Relaxed point defects in Nb3Fe3Al2 (P63/mmc)

Each is one defect in a periodic cell, named by the atoms that it adds and removes. Nearby atoms may have rearranged, and its site needn't be the most stable one. Unless it was free, the lattice is the bulk crystal's, which may come from another functional.

One Nb vacancy (Al24Fe36Nb35, net moment 34.1 μB), relaxed in r2SCAN:
95
Lattice="-9.9941 0 0 4.9971 -8.6552 0 0 0 16.2641" pbc="T T T"
Fe -2.499 -4.328 0
Fe 2.499 -4.328 0
Fe -4.997 0 0
Nb 0 -5.77 0.435
Nb -4.997 -5.712 0.513
Nb -7.445 -1.472 0.513
Nb -2.549 -1.472 0.513
Fe -3.796 -7.961 1.746
Fe 3.796 -7.961 1.746
Fe 0 -1.387 1.746
Al -1.31 -7.984 2.033
Al 1.31 -7.984 2.033
Al -2.572 -5.798 2.033
Al 2.572 -5.798 2.033
Fe -6.207 -3.584 2.022
Fe -3.787 -3.584 2.022
Al -1.262 -3.529 2.033
Al 1.262 -3.529 2.033
Fe -4.997 -1.488 2.022
Nb -4.997 -5.722 3.549
Nb -7.454 -1.466 3.549
Nb -2.54 -1.466 3.549
Nb 0 -5.77 3.632
Nb 0 0 3.889
Fe -7.492 -4.325 4.059
Fe -2.503 -4.325 4.059
Fe -4.997 -0.005 4.059
Nb -4.997 -2.885 4.485
Nb -2.466 -7.194 4.576
Nb 2.466 -7.194 4.576
Nb 0 -2.922 4.576
Fe -4.997 -7.233 6.047
Fe -8.763 -0.711 6.047
Fe -1.231 -0.711 6.047
Fe 0 -7.169 6.087
Al -6.259 -5.116 6.098
Al -3.735 -5.116 6.098
Fe -1.211 -5.071 6.087
Fe 1.211 -5.071 6.087
Al -7.56 -2.862 6.098
Al -2.434 -2.862 6.098
Al -6.298 -0.677 6.098
Al -3.696 -0.677 6.098
Nb -2.455 -7.188 7.618
Nb 2.455 -7.188 7.618
Nb 0 -2.935 7.618
Nb -4.997 -2.885 7.705
Fe -2.499 -4.328 8.132
Fe 2.499 -4.328 8.132
Fe -4.997 0 8.132
Nb 0 0 8.132
Nb 0 -5.77 8.559
Nb -4.997 -5.72 8.646
Nb -7.452 -1.468 8.646
Nb -2.542 -1.468 8.646
Al -1.301 -7.979 10.167
Al 1.301 -7.979 10.167
Fe -3.766 -7.944 10.217
Fe 3.766 -7.944 10.217
Al -2.563 -5.793 10.167
Al 2.563 -5.793 10.167
Fe -6.208 -3.584 10.177
Fe -3.786 -3.584 10.177
Al -1.262 -3.539 10.167
Al 1.262 -3.539 10.167
Fe -4.997 -1.487 10.177
Fe 0 -1.422 10.217
Nb -4.997 -5.733 11.688
Nb -7.463 -1.461 11.688
Nb -2.531 -1.461 11.688
Nb 0 -5.77 11.779
Fe 0 -8.651 12.206
Fe -2.494 -4.33 12.206
Fe 2.494 -4.33 12.206
Nb 0 0 12.375
Nb -4.997 -2.885 12.632
Nb -2.457 -7.189 12.715
Nb 2.457 -7.189 12.715
Nb 0 -2.933 12.715
Fe 0 -7.167 14.242
Al -6.259 -5.127 14.231
Al -3.735 -5.127 14.231
Fe -1.21 -5.071 14.242
Fe 1.21 -5.071 14.242
Al -7.569 -2.857 14.231
Al -2.425 -2.857 14.231
Al -6.307 -0.671 14.231
Al -3.687 -0.671 14.231
Fe -4.997 -7.268 14.518
Fe -8.793 -0.694 14.518
Fe -1.202 -0.694 14.518
Nb -2.448 -7.184 15.751
Nb 2.448 -7.184 15.751
Nb -4.997 -2.885 15.829
Nb 0 -2.943 15.751

One Fe vacancy (Al24Fe35Nb36, net moment 35 μB), relaxed in r2SCAN:
95
Lattice="-9.9941 0 0 4.9971 -8.6552 0 0 0 16.2641" pbc="T T T"
Fe -7.493 -4.315 0
Fe -2.501 -4.315 0
Nb 0 -0.201 0.229
Nb 0 -5.742 0.441
Nb -4.997 -5.777 0.534
Nb -7.384 -1.45 0.487
Nb -2.611 -1.45 0.487
Fe -3.687 -7.885 2.033
Al -1.275 -7.949 2.033
Al 1.275 -7.949 2.033
Fe 3.687 -7.885 2.033
Al -2.512 -5.74 2.033
Al 2.512 -5.74 2.033
Fe -6.203 -3.588 2.033
Fe -3.791 -3.588 2.033
Al -1.255 -3.38 2.033
Al 1.255 -3.38 2.033
Fe -4.997 -1.48 2.033
Nb -4.997 -5.777 3.532
Nb 0 -5.742 3.625
Nb -7.384 -1.45 3.579
Nb -2.611 -1.45 3.579
Nb 0 -0.201 3.837
Fe 0 -8.628 4.073
Fe -7.493 -4.315 4.066
Fe -2.501 -4.315 4.066
Nb -4.997 -2.889 4.488
Nb -2.479 -7.197 4.562
Nb 2.479 -7.197 4.562
Nb 0 -2.978 4.662
Fe -4.997 -7.27 5.993
Fe -8.735 -0.7 6.031
Fe -1.259 -0.7 6.031
Fe 0 -7.155 6.092
Al -6.256 -5.132 6.093
Al -3.738 -5.132 6.093
Fe -1.219 -5.073 6.093
Fe 1.219 -5.073 6.093
Al -7.546 -2.86 6.119
Al -2.448 -2.86 6.119
Al -6.286 -0.671 6.109
Al -3.708 -0.671 6.109
Nb -2.452 -7.19 7.619
Nb 2.452 -7.19 7.619
Nb 0 -2.934 7.637
Nb -4.997 -2.894 7.71
Fe 0 -8.649 8.133
Fe -2.502 -4.337 8.132
Fe 2.502 -4.337 8.132
Nb 0 -0.005 8.09
Nb 0 -5.773 8.56
Nb -4.997 -5.732 8.644
Nb -7.444 -1.464 8.646
Nb -2.55 -1.464 8.646
Fe -3.743 -7.95 10.165
Al -1.293 -7.976 10.165
Al 1.293 -7.976 10.165
Fe 3.743 -7.95 10.165
Al -2.563 -5.796 10.165
Al 2.563 -5.796 10.165
Fe -6.208 -3.59 10.165
Fe -3.786 -3.59 10.165
Al -1.266 -3.542 10.165
Al 1.266 -3.542 10.165
Fe -4.997 -1.487 10.165
Fe 0 -1.433 10.165
Nb -4.997 -5.732 11.687
Nb -7.444 -1.464 11.684
Nb -2.55 -1.464 11.684
Nb 0 -5.773 11.77
Fe 0 -8.649 12.197
Fe -2.502 -4.337 12.198
Fe 2.502 -4.337 12.198
Nb 0 -0.005 12.24
Nb -4.997 -2.894 12.621
Nb -2.452 -7.19 12.711
Nb 2.452 -7.19 12.711
Nb 0 -2.934 12.693
Fe 0 -7.155 14.238
Al -6.256 -5.132 14.237
Al -3.738 -5.132 14.237
Fe -1.219 -5.073 14.237
Fe 1.219 -5.073 14.237
Al -7.546 -2.86 14.211
Al -2.448 -2.86 14.211
Al -6.286 -0.671 14.221
Al -3.708 -0.671 14.221
Fe -4.997 -7.27 14.337
Fe -8.735 -0.7 14.299
Fe -1.259 -0.7 14.299
Nb 0 -2.978 15.668
Nb -2.479 -7.197 15.768
Nb 2.479 -7.197 15.768
Nb -4.997 -2.889 15.842
Fe 0 -8.628 16.257

One Al vacancy (Al23Fe36Nb36, net moment 32 μB), relaxed in r2SCAN:
95
Lattice="-9.9941 0 0 4.9971 -8.6552 0 0 0 16.2641" pbc="T T T"
Fe -7.463 -4.341 0.016
Fe -4.956 -0.004 0.008
Nb 4.826 -8.563 0.242
Nb 0.061 -5.788 0.454
Nb -4.965 -5.684 0.514
Nb -2.552 -1.554 0.494
Nb -7.488 -1.445 0.537
Al -1.195 -7.965 2.033
Al 1.525 -7.988 2.033
Fe -3.646 -7.933 2.033
Fe 2.688 -5.862 2.033
Al -2.517 -5.802 2.033
Fe -6.195 -3.579 2.033
Fe -3.77 -3.612 2.033
Al -1.239 -3.595 2.033
Al 1.3 -3.636 2.033
Fe -4.963 -1.485 2.033
Fe 0.032 -1.544 2.033
Nb -7.488 -1.445 3.529
Nb 0.061 -5.788 3.612
Nb -4.965 -5.684 3.552
Nb -2.552 -1.554 3.572
Nb 4.826 -8.563 3.824
Fe -2.47 -4.353 4.072
Fe -7.463 -4.341 4.05
Fe -4.956 -0.004 4.058
Nb -4.996 -2.891 4.481
Nb -2.47 -7.213 4.557
Nb 2.447 -7.157 4.627
Nb 0.017 -2.924 4.564
Fe -4.98 -7.218 6.022
Fe -1.208 -0.751 6.028
Fe -8.784 -0.716 5.991
Fe 0.008 -7.18 6.086
Al -6.239 -5.104 6.112
Al -3.715 -5.121 6.104
Fe -1.187 -5.085 6.089
Fe 1.229 -5.071 6.073
Al -7.553 -2.864 6.086
Al -2.423 -2.883 6.107
Al -6.296 -0.68 6.083
Al -3.676 -0.689 6.111
Nb -2.441 -7.196 7.614
Nb 2.475 -7.187 7.633
Nb 0.015 -2.945 7.617
Nb -4.989 -2.887 7.713
Fe -7.491 -4.328 8.128
Fe -2.48 -4.339 8.131
Nb -9.981 -0.005 8.089
Fe -4.99 -0.005 8.126
Nb 0.011 -5.778 8.553
Nb -4.98 -5.724 8.642
Nb -7.446 -1.471 8.64
Nb -2.523 -1.482 8.643
Al -1.287 -7.986 10.165
Al 1.312 -7.987 10.165
Fe -3.743 -7.939 10.165
Fe 3.768 -7.94 10.165
Al -2.546 -5.799 10.165
Al 2.575 -5.794 10.165
Fe -6.198 -3.589 10.165
Fe -3.771 -3.592 10.165
Al -1.248 -3.555 10.165
Al 1.276 -3.546 10.165
Fe -4.986 -1.491 10.165
Fe 0.006 -1.447 10.165
Nb -4.98 -5.724 11.688
Nb -7.446 -1.471 11.69
Nb -2.523 -1.482 11.687
Nb 0.011 -5.778 11.777
Fe -7.491 -4.328 12.202
Fe -2.48 -4.339 12.199
Nb -9.981 -0.005 12.241
Fe -4.99 -0.005 12.204
Nb -4.989 -2.887 12.617
Nb -2.441 -7.196 12.717
Nb 2.475 -7.187 12.697
Nb 0.015 -2.945 12.714
Fe 0.008 -7.18 14.244
Al -6.239 -5.104 14.219
Al -3.715 -5.121 14.226
Fe -1.187 -5.085 14.242
Al -7.553 -2.864 14.244
Al -2.423 -2.883 14.223
Al -6.296 -0.68 14.247
Al -3.676 -0.689 14.219
Fe -4.98 -7.218 14.308
Fe 1.229 -5.071 14.257
Fe -1.208 -0.751 14.303
Fe -8.784 -0.716 14.339
Nb 2.447 -7.157 15.703
Nb -2.47 -7.213 15.773
Nb -4.996 -2.891 15.849
Nb 0.017 -2.924 15.766
Fe -2.47 -4.353 16.259
